Relaxed surfaces of CeNi2Cu2Al (Cmmm)

Miller indices refer to the conventional cell with roughly a = 5.1 Å, b = 8.5 Å, c = 4.1 Å. A slab's termination, or an adsorbate's site, needn't be the most stable one. Unless it was free, the lattice is the bulk crystal's, which may come from another functional.

A (110) slab with CH3 added as an adsorbate (Al4CCe4Cu8H3Ni8, net moment 2.1 μB), relaxed in RPBE with the first 12 atoms held:
28
Lattice="4.1571 5.0715 0 -4.1571 5.0715 0 0 0 22.9887" pbc="T T F"
Ni 0 2.698 7.025
Ni 0 7.77 7.025
Al -2.079 4.008 7.187
Al 2.079 4.008 7.187
Cu -2.079 6.511 7.315
Cu 2.079 6.511 7.315
Ni 0 0.114 7.914
Ni 0 5.185 7.914
Ce 0 2.65 9.492
Cu -2.079 5.185 9.492
Cu 2.079 5.185 9.492
Ce 0 7.721 9.492
Ni -0.011 0.113 11.037
Ni 0.01 5.184 11.036
Cu -2.078 3.863 11.676
Cu 2.078 3.872 11.694
Al -2.078 6.382 11.719
Al 2.078 6.391 11.825
Ni 0.005 2.543 12.362
Ni -0.005 7.615 12.363
Cu 2.078 2.575 13.88
Ce -0.073 4.968 13.874
Ce 0.073 10.038 13.873
Cu -2.078 2.661 13.96
C -2.08 3.868 15.671
H -2.079 4.994 15.712
H -1.207 3.564 16.279
H 1.201 8.638 16.277

A (110) slab with CH3 added as an adsorbate (Al4CCe4Cu8H3Ni8, net moment 2.1 μB), relaxed in RPBE with the first 12 atoms held:
28
Lattice="4.1571 5.0715 0 -4.1571 5.0715 0 0 0 22.9887" pbc="T T F"
Ni 0 2.698 7.025
Ni 0 7.77 7.025
Al -2.079 4.008 7.187
Al 2.079 4.008 7.187
Cu -2.079 6.511 7.315
Cu 2.079 6.511 7.315
Ni 0 0.114 7.914
Ni 0 5.185 7.914
Ce 0 2.65 9.492
Cu -2.079 5.185 9.492
Cu 2.079 5.185 9.492
Ce 0 7.721 9.492
Ni -0.009 0.114 11.029
Ni 0.009 5.186 11.029
Cu -2.079 3.863 11.68
Cu 2.079 3.872 11.696
Al -2.079 6.381 11.72
Al 2.079 6.393 11.819
Ni 0.004 2.541 12.375
Ni -0.004 7.613 12.375
Cu 2.079 2.568 13.881
Ce -0.068 4.966 13.861
Ce 0.068 10.038 13.861
Cu -2.079 2.669 13.966
C -2.079 3.667 15.782
H -2.951 4.246 16.158
H -1.206 4.246 16.158
H -2.079 2.767 16.423

A (110) slab with CH3 added as an adsorbate (Al4CCe4Cu8H3Ni8), relaxed in RPBE with the first 12 atoms held:
28
Lattice="4.1571 5.0715 0 -4.1571 5.0715 0 0 0 22.9887" pbc="T T F"
Ni 0 2.698 7.025
Ni 0 7.77 7.025
Al -2.079 4.008 7.187
Al 2.079 4.008 7.187
Cu -2.079 6.511 7.315
Cu 2.079 6.511 7.315
Ni 0 0.114 7.914
Ni 0 5.185 7.914
Ce 0 2.65 9.492
Cu -2.079 5.185 9.492
Cu 2.079 5.185 9.492
Ce 0 7.721 9.492
Ni -0.011 0.111 11.033
Ni 0.011 5.183 11.033
Cu -2.078 3.899 11.72
Al -2.079 6.425 11.675
Al 2.079 6.399 11.718
Cu 2.079 3.895 11.864
Ni -0.007 2.576 12.354
Ni 0.008 7.648 12.354
Ce 0.078 0.1 13.879
Cu -2.078 2.556 13.889
Ce -0.078 5.171 13.879
Cu -2.079 7.51 13.957
H -2.078 5.227 15.727
C -2.076 6.354 15.69
H 1.206 1.585 16.296
H -1.198 6.653 16.292
